Relaxed point defects in PrInO3 (P63cm)

Each is one defect in a periodic cell, named by the atoms that it adds and removes. Nearby atoms may have rearranged, and its site needn't be the most stable one. Unless it was free, the lattice is the bulk crystal's, which may come from another functional.

In in place of one O atom (In19O53Pr18, charge +1), loosely relaxed in r2SCAN:
90
Lattice="9.8076 5.6624 0 0 11.3249 0 0 0 12.4801" pbc="T T T"
Pr 3.281 1.907 0.414
Pr 0.012 3.794 0.414
Pr 6.529 7.56 0.387
Pr 3.283 9.432 0.386
Pr 6.512 3.792 0.454
Pr 0.029 7.535 0.454
O 5.284 5.74 1.207
O 2.329 7.446 1.205
O 5.528 9.574 1.202
O 8.545 11.299 1.194
O 5.515 13.05 1.196
O 2.256 3.906 1.269
O 8.889 7.214 1.416
O 1.804 11.304 1.418
O 8.865 15.354 1.444
In 9.713 16.822 2.671
O 6.284 3.884 2.978
O 0.221 7.384 2.979
O 6.501 7.601 3.027
O 3.333 9.429 3.027
O 9.788 9.55 3.032
O 3.378 13.252 3.033
In 2.194 3.8 3.342
In 5.407 5.727 3.337
In 2.256 7.546 3.336
In 5.439 9.419 3.338
In 8.65 11.401 3.329
In 5.55 13.192 3.329
In 8.529 7.947 3.442
In 2.622 11.358 3.441
In 8.236 14.264 3.487
O 3.274 5.671 3.642
O 6.47 11.206 3.658
O 2.094 3.627 5.393
O 5.61 5.708 5.425
O 2.14 7.711 5.425
O 8.879 11.303 5.441
O 5.35 13.341 5.441
O 8.679 15.027 5.398
O 8.642 7.696 5.454
O 5.349 9.263 5.45
O 2.343 11.332 5.453
Pr 3.277 5.674 6.18
Pr -0.001 11.323 6.244
Pr 6.538 11.324 6.195
Pr 3.296 1.916 6.695
Pr 0.012 3.812 6.695
Pr 6.527 3.781 6.653
Pr 0.013 7.542 6.653
Pr 6.513 7.556 6.703
Pr 3.288 9.418 6.703
O 1.017 1.76 7.485
O 4.281 3.944 7.51
O 1.276 5.678 7.511
O 7.79 5.661 7.483
O 4.267 7.391 7.529
O 1.008 9.576 7.483
O 7.552 9.587 7.523
O 4.526 11.333 7.523
O 7.559 13.091 7.506
O 3.281 1.916 9.317
O 0.019 3.798 9.318
O 6.526 3.783 9.305
O 0.014 7.543 9.306
O 6.535 7.551 9.325
O 3.272 9.435 9.326
In 1.116 1.932 9.547
In 7.59 5.659 9.548
In 1.106 9.403 9.547
In 4.365 3.79 9.598
In 1.1 5.674 9.598
In 4.359 7.549 9.594
In 7.639 9.444 9.594
In 4.359 11.337 9.594
In 7.64 13.233 9.597
O 0.004 0.007 9.753
O 3.271 5.666 9.931
O 6.546 11.338 9.932
O 1.159 2.003 11.631
O 7.497 5.653 11.632
O 1.148 9.319 11.632
O 4.445 3.627 11.684
O 0.92 5.661 11.684
O 4.457 7.717 11.654
O 7.761 9.246 11.656
O 4.128 11.345 11.656
O 7.752 13.427 11.676
Pr 0 11.323 12.136
Pr 3.279 5.678 12.442
Pr 6.547 11.339 12.431

In in place of one O atom (In19O53Pr18, charge +3), loosely relaxed in r2SCAN:
90
Lattice="9.8076 5.6624 0 0 11.3249 0 0 0 12.4801" pbc="T T T"
Pr 3.278 1.903 0.392
Pr 0.01 3.791 0.392
Pr 6.52 3.775 0.392
Pr 0.01 7.534 0.392
Pr 6.52 7.549 0.392
Pr 3.277 9.422 0.392
O 5.535 9.587 1.236
O 8.546 11.325 1.236
O 5.535 13.063 1.236
O 2.247 3.889 1.27
O 5.317 5.662 1.27
O 2.246 7.435 1.269
O 8.894 7.246 1.403
O 1.83 11.325 1.4
O 8.893 15.403 1.401
In 0.001 11.324 2.563
O 6.485 7.596 3.023
O 3.337 9.414 3.023
O 9.794 9.506 3.024
O 9.794 13.142 3.024
O 3.337 13.233 3.025
O 6.486 15.052 3.025
In 2.185 3.784 3.343
In 5.437 5.662 3.343
In 2.186 7.54 3.343
In 5.46 9.456 3.33
In 8.695 11.325 3.331
In 5.461 13.192 3.331
In 8.484 7.954 3.456
In 2.648 11.324 3.458
In 8.486 14.696 3.457
O 3.269 5.661 3.623
O 6.538 11.324 3.65
O 2.092 3.622 5.392
O 5.625 5.662 5.391
O 2.092 7.703 5.391
O 8.649 7.671 5.449
O 5.37 9.301 5.403
O 8.875 11.324 5.403
O 5.37 13.348 5.404
O 2.322 11.324 5.451
O 8.648 14.977 5.451
Pr 3.27 5.662 6.171
Pr 6.539 11.324 6.223
Pr 0.001 11.324 6.315
Pr 3.29 1.91 6.695
Pr 0.01 3.803 6.694
Pr 6.51 3.769 6.694
Pr 0.01 7.521 6.694
Pr 6.509 7.555 6.694
Pr 3.29 9.413 6.695
O 1.025 1.775 7.482
O 4.267 3.936 7.51
O 1.276 5.662 7.51
O 7.759 5.663 7.481
O 4.267 7.388 7.511
O 1.026 9.55 7.482
O 7.552 9.572 7.512
O 4.515 11.325 7.513
O 7.551 13.078 7.513
O 3.284 1.906 9.328
O 0.009 3.796 9.328
O 6.518 3.772 9.327
O 0.009 7.53 9.328
O 6.518 7.555 9.327
O 3.285 9.422 9.328
In 1.122 1.943 9.543
In 7.565 5.663 9.542
In 1.123 9.382 9.543
In 4.352 3.789 9.602
In 1.106 5.663 9.602
In 4.353 7.538 9.603
In 7.631 9.436 9.595
In 4.358 11.326 9.596
In 7.63 13.215 9.595
O 0.001 0 9.708
O 6.54 11.326 9.928
O 3.27 5.664 9.95
O 1.157 2.004 11.626
O 7.493 5.663 11.625
O 1.157 9.321 11.625
O 4.44 3.635 11.692
O 0.927 5.662 11.693
O 4.442 7.692 11.693
O 7.739 9.249 11.673
O 4.142 11.326 11.673
O 7.737 13.401 11.673
Pr -0.001 -0.001 12.071
Pr 6.539 11.325 12.426
Pr 3.27 5.663 12.474

In in place of one O atom (In19O53Pr18, charge +5), loosely relaxed in r2SCAN:
90
Lattice="9.8076 5.6624 0 0 11.3249 0 0 0 12.4801" pbc="T T T"
Pr 3.272 1.898 0.005
Pr 3.264 5.661 0.07
Pr 6.545 3.795 0.432
Pr 6.545 7.527 0.433
Pr 9.793 9.429 0.477
Pr 9.793 13.218 0.479
O 2.108 11.319 0.962
O 5.37 13.108 1.247
O 2.327 3.694 1.34
O 5.302 5.66 1.293
O 8.834 7.365 1.309
O 2.329 7.63 1.342
O 5.363 9.54 1.251
O 8.833 15.283 1.309
O 8.472 11.322 1.356
In 1.907 11.321 2.93
O 6.564 3.802 3.104
O 6.563 7.518 3.103
O 9.789 9.457 3.123
O 9.788 13.187 3.122
In 5.412 5.661 3.347
In 5.527 9.312 3.265
In 5.519 13.338 3.263
In 2.135 3.752 3.375
In 2.133 7.563 3.376
In 8.729 7.567 3.372
In 8.689 11.323 3.407
In 8.729 15.08 3.373
O 3.214 5.658 3.612
O 3.17 9.835 3.738
O 6.32 11.326 3.741
O 3.185 12.816 3.707
O 0.056 11.325 3.785
In 4.305 11.328 4.828
O 2.092 3.654 5.427
O 5.571 5.661 5.4
O 2.087 7.661 5.427
O 8.62 7.677 5.432
O 5.299 9.421 5.409
O 5.292 13.229 5.41
O 8.623 14.969 5.432
O 8.795 11.321 5.471
Pr 3.237 5.661 6.146
Pr 9.67 5.66 6.292
Pr 6.712 11.322 6.549
Pr 6.534 3.796 6.622
Pr 6.532 7.528 6.623
Pr 9.805 9.431 6.671
Pr 9.803 13.211 6.671
Pr 3.222 2.164 6.845
Pr 3.224 9.155 6.835
O 4.195 11.322 7.135
O 1.031 1.714 7.464
O 4.296 4.004 7.538
O 1.25 5.658 7.51
O 7.736 5.661 7.465
O 4.293 7.318 7.536
O 7.572 9.476 7.525
O 1.032 9.604 7.463
O 7.568 13.172 7.525
O 6.546 3.794 9.29
O 6.546 7.531 9.287
O 9.789 9.447 9.281
O 9.788 13.2 9.278
O 3.29 1.917 9.386
O 3.289 9.407 9.39
In 4.344 11.323 9.434
In 1.013 1.9 9.553
In 4.405 3.878 9.617
In 1.075 5.662 9.631
In 7.589 5.662 9.585
In 4.405 7.445 9.614
In 1.012 9.423 9.551
In 7.632 9.394 9.626
O 6.493 11.324 9.592
In 7.632 13.254 9.625
O 9.762 5.662 9.807
O 3.228 5.662 9.96
O 4.306 11.325 11.504
O 1.064 2.064 11.601
O 1.059 9.257 11.599
O 4.482 3.747 11.663
O 0.933 5.662 11.747
O 7.439 5.662 11.66
O 4.485 7.574 11.66
O 7.679 9.344 11.693
O 7.68 13.304 11.692
Pr 9.756 5.662 12.348
Pr 3.27 9.423 12.474
Pr 6.514 11.324 12.463

In in place of one O atom (In19O53Pr18, charge -1), relaxed in r2SCAN:
90
Lattice="9.8076 5.6624 0 0 11.3249 0 0 0 12.4801" pbc="T T T"
Pr 0.004 3.745 0.231
Pr 6.517 3.768 0.42
Pr 3.235 9.405 0.441
Pr 3.251 13.137 0.426
Pr 9.791 13.221 0.399
Pr 6.545 7.539 0.463
O 2.229 3.892 1.111
O 2.225 7.378 1.23
O 8.81 7.439 1.167
O 1.947 11.251 1.21
O 8.553 11.256 1.249
O 5.561 13.065 1.234
O 8.778 15.249 1.198
O 5.273 5.66 1.266
O 5.502 9.568 1.283
In 3.327 4.036 2.967
O 3.296 12.972 2.982
O 9.747 13.355 3.018
O 6.649 7.591 3.075
O 3.221 9.438 3.073
O 6.636 15.117 3.063
In 2.122 7.566 3.342
In 2.118 11.294 3.334
In 8.514 11.639 3.291
In 8.72 15.186 3.335
In 5.662 5.735 3.406
In 8.833 7.678 3.377
In 5.4 9.401 3.355
In 5.386 13.291 3.353
O 9.762 5.676 3.667
O 6.45 11.382 3.656
In 0.748 4.195 3.839
O 3.657 6.254 3.788
O 8.898 11.168 5.35
O 1.973 7.71 5.448
O 5.345 9.271 5.419
O 2.278 11.299 5.441
O 8.611 14.919 5.442
O 1.914 3.617 5.535
O 5.7 5.611 5.508
O 5.347 13.324 5.461
O 8.592 7.641 5.607
Pr 3.25 5.673 6.142
Pr 9.751 5.637 6.204
Pr 6.484 11.296 6.188
Pr 3.22 1.874 6.62
Pr 3.208 9.419 6.637
Pr 6.513 7.504 6.695
Pr 9.777 13.193 6.682
Pr 6.518 15.054 6.693
Pr 9.732 9.359 6.907
O 4.226 3.906 7.487
O 1.214 5.64 7.521
O 4.202 7.378 7.491
O 0.965 9.544 7.519
O 4.484 11.307 7.48
O 7.521 12.984 7.507
O 0.984 1.679 7.561
O 7.773 5.609 7.556
O 7.461 9.597 7.565
O 6.497 7.521 9.297
O 3.243 9.428 9.286
O 3.262 13.182 9.291
O 9.769 13.2 9.309
O 6.506 15.049 9.308
O 9.767 9.399 9.442
In 1.1 1.812 9.607
In 4.332 3.744 9.569
In 7.59 5.624 9.604
In 1.078 5.676 9.577
In 4.329 7.547 9.569
In 1.066 9.412 9.585
In 7.537 9.414 9.618
In 4.326 11.303 9.569
In 7.599 13.18 9.585
O 3.256 5.653 9.879
O 6.486 11.315 9.914
O 9.778 16.946 9.917
O 1.195 1.974 11.64
O 4.427 3.611 11.637
O 0.917 5.694 11.623
O 7.407 5.66 11.647
O 4.443 7.703 11.635
O 1.165 9.248 11.638
O 4.17 11.285 11.648
O 7.645 9.288 11.658
O 7.695 13.321 11.65
Pr 9.77 5.643 12.427
Pr 3.275 5.675 12.366
Pr 6.498 11.32 12.438

In in place of one O atom (In19O53Pr18, charge -3), loosely relaxed in r2SCAN:
90
Lattice="9.8076 5.6624 0 0 11.3249 0 0 0 12.4801" pbc="T T T"
Pr 3.31 1.92 0.417
Pr 0.004 3.819 0.428
Pr 6.567 7.603 0.387
Pr 3.303 9.494 0.388
Pr 6.559 3.83 0.507
Pr 0.035 7.588 0.508
O 8.812 7.478 1.064
O 2.073 11.38 1.053
O 8.894 15.398 1.086
O 5.297 5.778 1.209
O 2.355 7.486 1.205
O 5.554 9.612 1.192
O 8.523 11.31 1.208
O 5.539 13.05 1.207
O 2.28 3.95 1.265
O 0.258 7.158 2.944
O 6.124 3.822 2.959
In 9.453 16.238 3.038
O 6.518 7.602 3.054
O 3.355 9.438 3.055
O 9.781 9.441 3.07
O 3.312 13.201 3.067
In 2.172 3.761 3.345
In 5.446 5.731 3.348
In 8.723 7.517 3.341
In 2.232 7.594 3.347
In 5.444 9.397 3.333
In 2.209 11.323 3.349
In 8.672 11.272 3.346
In 5.453 13.151 3.345
O 3.277 5.685 3.659
O 6.471 11.185 3.667
In 8.149 14.125 3.824
O 2.103 3.646 5.422
O 5.618 5.685 5.462
O 2.103 7.716 5.462
O 8.637 7.729 5.532
O 5.356 9.282 5.469
O 8.904 11.315 5.485
O 2.373 11.354 5.535
O 5.337 13.37 5.485
O 8.608 14.929 5.811
Pr 3.276 5.689 6.168
Pr 6.544 11.341 6.172
Pr 9.796 16.975 6.219
Pr 3.275 1.892 6.674
Pr 6.544 7.578 6.667
Pr 9.802 9.447 6.665
Pr 3.285 9.463 6.669
Pr 6.505 3.785 6.771
Pr 0.015 7.532 6.773
O 1.001 1.744 7.505
O 4.224 3.97 7.549
O 1.313 5.648 7.547
O 7.794 5.704 7.534
O 4.265 7.401 7.518
O 1.037 9.602 7.535
O 7.539 9.622 7.512
O 4.558 11.343 7.513
O 7.514 13.025 7.573
O 3.293 1.918 9.296
O 0.007 3.813 9.292
O 6.533 3.798 9.311
O 0.015 7.559 9.312
O 6.541 7.592 9.295
O 3.3 9.466 9.294
In 1.117 1.945 9.553
In 4.358 3.805 9.617
In 1.105 5.677 9.617
In 7.615 5.7 9.583
In 4.368 7.573 9.575
In 1.125 9.446 9.584
In 7.632 9.477 9.568
In 4.389 11.352 9.568
In 7.641 13.244 9.629
O 0.021 0.042 9.831
O 3.276 5.688 9.933
O 6.559 11.361 9.903
O 1.24 2.151 11.589
O 7.443 5.692 11.614
O 4.464 7.736 11.615
O 1.209 9.29 11.613
O 7.741 9.339 11.606
O 4.223 11.377 11.606
O 4.491 3.679 11.669
O 0.935 5.726 11.672
O 7.743 13.41 11.682
Pr 0.051 0.088 12.271
Pr 6.557 11.357 12.412
Pr 3.3 5.719 12.451

In in place of one O atom (In19O53Pr18, charge +2, atomic moments summing to 0.6 μB), loosely relaxed in r2SCAN:
90
Lattice="9.8076 5.6624 0 0 11.3249 0 0 0 12.4801" pbc="T T T"
Pr 3.278 1.903 0.4
Pr 0.009 3.789 0.402
Pr 6.521 3.775 0.402
Pr 0.01 7.535 0.402
Pr 6.523 7.549 0.404
Pr 3.277 9.422 0.403
O 5.308 5.66 1.246
O 2.248 7.427 1.245
O 5.535 9.585 1.215
O 8.547 11.323 1.219
O 5.534 13.063 1.221
O 2.251 3.896 1.251
O 8.902 7.229 1.4
O 1.813 11.324 1.405
O 8.896 15.408 1.418
In 9.803 16.976 2.629
O 3.332 1.939 3.02
O 6.455 3.747 3.021
O 0.015 3.854 3.019
O 0.017 7.462 3.02
O 6.459 7.579 3.02
O 3.336 9.382 3.021
In 2.19 3.793 3.339
In 5.429 5.667 3.339
In 2.193 7.535 3.339
In 5.463 9.459 3.331
In 8.693 11.32 3.331
In 5.46 13.188 3.332
In 8.468 7.979 3.453
In 2.682 11.322 3.453
In 8.453 14.639 3.455
O 3.269 5.662 3.628
O 6.539 11.325 3.649
O 2.094 3.625 5.399
O 5.621 5.662 5.404
O 2.094 7.699 5.404
O 5.368 9.297 5.423
O 8.883 11.327 5.419
O 5.369 13.355 5.419
O 8.647 14.976 5.445
O 8.649 7.679 5.457
O 2.327 11.329 5.454
Pr 3.27 5.663 6.172
Pr 6.539 11.325 6.212
Pr 0 0 6.28
Pr 3.29 1.914 6.694
Pr 0.013 3.806 6.694
Pr 6.507 3.773 6.693
Pr 0.014 7.521 6.694
Pr 6.509 7.556 6.692
Pr 3.29 9.413 6.692
O 1.021 1.768 7.48
O 4.267 3.94 7.514
O 1.278 5.665 7.515
O 7.768 5.663 7.481
O 4.266 7.388 7.516
O 1.02 9.56 7.482
O 7.552 9.576 7.514
O 4.516 11.328 7.514
O 7.551 13.078 7.514
O 3.282 1.909 9.325
O 0.011 3.793 9.326
O 6.521 3.774 9.325
O 0.011 7.536 9.327
O 6.521 7.555 9.326
O 3.283 9.424 9.326
In 1.118 1.934 9.542
In 7.577 5.665 9.543
In 1.118 9.396 9.544
In 4.355 3.789 9.601
In 1.102 5.664 9.601
In 4.354 7.539 9.602
In 7.634 9.435 9.595
In 4.352 11.328 9.595
In 7.632 13.216 9.595
O 0.001 0.004 9.715
O 3.269 5.663 9.946
O 6.537 11.325 9.928
O 1.16 2.005 11.625
O 7.494 5.66 11.627
O 1.156 9.323 11.627
O 4.444 3.628 11.687
O 0.92 5.661 11.687
O 4.445 7.697 11.687
O 7.744 9.242 11.669
O 4.134 11.327 11.67
O 7.74 13.406 11.67
Pr 0.002 0.004 12.07
Pr 6.538 11.324 12.43
Pr 3.269 5.663 12.466

In in place of one O atom (In19O53Pr18, charge +4, atomic moments summing to 0.7 μB), loosely relaxed in r2SCAN:
90
Lattice="9.8076 5.6624 0 0 11.3249 0 0 0 12.4801" pbc="T T T"
Pr 3.276 1.901 0.126
Pr 3.256 5.661 0.054
Pr 3.276 9.42 0.117
Pr 6.55 3.79 0.428
Pr 6.551 7.531 0.429
Pr 9.799 9.431 0.473
Pr 9.8 13.217 0.475
O 2.048 11.32 0.967
O 5.449 9.552 1.217
O 5.451 13.094 1.218
O 2.303 3.774 1.316
O 5.302 5.66 1.295
O 8.828 7.365 1.311
O 2.306 7.55 1.316
O 8.49 11.323 1.342
O 8.828 15.283 1.312
In 1.9 11.321 2.945
O 6.548 3.784 3.12
O -0.001 7.537 3.129
O 6.547 7.535 3.119
O 9.807 9.445 3.129
In 5.503 9.343 3.251
O 3.228 12.963 3.347
In 5.503 13.303 3.251
In 2.17 3.728 3.376
In 5.411 5.66 3.35
In 2.17 7.592 3.376
In 8.716 7.576 3.372
O 3.228 9.682 3.353
In 8.708 11.322 3.388
In 8.717 15.071 3.372
O 3.217 5.66 3.635
O 0.036 11.324 3.775
O 6.324 11.323 3.756
In 4.088 11.323 4.812
O 2.117 3.611 5.448
O 5.571 5.661 5.406
O 2.117 7.712 5.448
O 8.613 7.678 5.435
O 5.207 9.447 5.396
O 8.826 11.322 5.446
O 5.206 13.199 5.395
O 8.613 14.968 5.435
Pr 3.231 5.661 6.153
Pr 9.675 5.662 6.287
Pr 6.669 11.323 6.425
Pr 6.518 3.789 6.625
Pr 6.519 7.535 6.625
Pr 9.805 9.433 6.661
Pr 9.804 13.212 6.66
Pr 3.236 2.112 6.925
Pr 3.237 9.208 6.926
O 4.33 11.323 7.369
O 1.016 1.709 7.485
O 1.246 5.661 7.504
O 7.726 5.659 7.46
O 7.546 9.509 7.504
O 1.016 9.612 7.485
O 7.545 13.139 7.504
O 4.293 4 7.55
O 4.293 7.319 7.552
O 6.544 3.788 9.283
O 6.546 7.536 9.282
O 9.793 9.444 9.265
O 9.793 13.205 9.263
O 3.276 1.934 9.425
O 3.276 9.39 9.43
In 4.368 11.325 9.516
In 1.023 1.904 9.578
In 4.398 3.865 9.635
In 1.072 5.662 9.619
In 7.588 5.661 9.578
In 4.401 7.457 9.634
In 1.022 9.42 9.578
In 7.638 9.405 9.607
In 7.638 13.244 9.606
O 6.535 11.324 9.741
O 9.761 5.663 9.817
O 3.231 5.662 9.96
O 1.082 2.061 11.624
O 7.429 5.661 11.648
O 1.079 9.262 11.623
O 4.279 11.325 11.567
O 4.478 3.721 11.679
O 0.916 5.662 11.719
O 4.48 7.599 11.678
O 7.711 9.31 11.675
O 7.712 13.337 11.675
Pr 9.748 5.662 12.344
Pr 6.544 11.323 12.419

In in place of one O atom (In19O53Pr18, charge -2, atomic moments summing to 0.7 μB), loosely relaxed in r2SCAN:
90
Lattice="9.8076 5.6624 0 0 11.3249 0 0 0 12.4801" pbc="T T T"
Pr 3.291 1.906 0.421
Pr 0.002 3.801 0.421
Pr 6.558 7.598 0.385
Pr 3.3 9.479 0.388
Pr 6.543 3.82 0.5
Pr 0.033 7.574 0.498
O 8.811 7.456 1.101
O 2.047 11.363 1.116
O 5.294 5.765 1.211
O 2.342 7.472 1.211
O 5.553 9.615 1.195
O 8.53 11.299 1.216
O 5.522 13.042 1.217
O 8.879 15.379 1.156
O 2.274 3.938 1.277
O 6.146 3.811 2.976
O 0.225 7.205 2.971
O 6.481 7.609 3.048
O 3.371 9.407 3.049
In 9.443 16.269 3.031
O 9.774 9.396 3.075
O 3.265 13.17 3.077
In 2.17 3.763 3.349
In 5.438 5.722 3.344
In 2.229 7.576 3.345
In 5.452 9.418 3.335
In 8.688 11.238 3.337
In 5.404 13.148 3.338
In 8.639 7.525 3.357
In 2.251 11.246 3.364
O 3.274 5.677 3.661
O 6.479 11.211 3.669
In 8.121 14.064 3.797
O 2.108 3.653 5.418
O 5.624 5.701 5.452
O 2.12 7.724 5.453
O 8.649 7.74 5.523
O 5.367 9.296 5.467
O 8.903 11.331 5.461
O 2.378 11.366 5.519
O 5.357 13.376 5.463
O 8.648 14.985 5.68
Pr 3.285 5.696 6.174
Pr 6.549 11.346 6.184
Pr 0.01 0.025 6.262
Pr 3.291 1.911 6.675
Pr 0.004 3.805 6.671
Pr 6.521 3.808 6.747
Pr 0.034 7.553 6.749
Pr 6.547 7.587 6.675
Pr 3.295 9.464 6.677
O 1.022 1.772 7.509
O 4.256 3.973 7.536
O 1.308 5.673 7.536
O 7.801 5.702 7.531
O 4.276 7.412 7.518
O 1.036 9.609 7.532
O 7.55 9.628 7.512
O 4.56 11.354 7.512
O 7.544 13.069 7.543
O 3.298 1.925 9.296
O 0.015 3.818 9.297
O 6.54 3.801 9.305
O 0.019 7.566 9.306
O 6.547 7.592 9.3
O 3.299 9.469 9.299
In 1.125 1.95 9.561
In 4.368 3.806 9.612
In 1.108 5.686 9.611
In 7.616 5.699 9.586
In 4.37 7.573 9.577
In 1.125 9.447 9.587
In 7.639 9.479 9.571
In 4.387 11.357 9.572
In 7.648 13.251 9.618
O 0.024 0.045 9.827
O 3.28 5.685 9.925
O 6.561 11.37 9.894
O 1.226 2.119 11.603
O 7.454 5.678 11.623
O 4.458 7.729 11.62
O 1.192 9.297 11.625
O 7.738 9.333 11.612
O 4.209 11.369 11.614
O 4.48 3.666 11.671
O 0.934 5.714 11.67
O 7.742 13.412 11.681
Pr 0.039 0.072 12.274
Pr 3.294 5.708 12.447
Pr 6.554 11.354 12.409
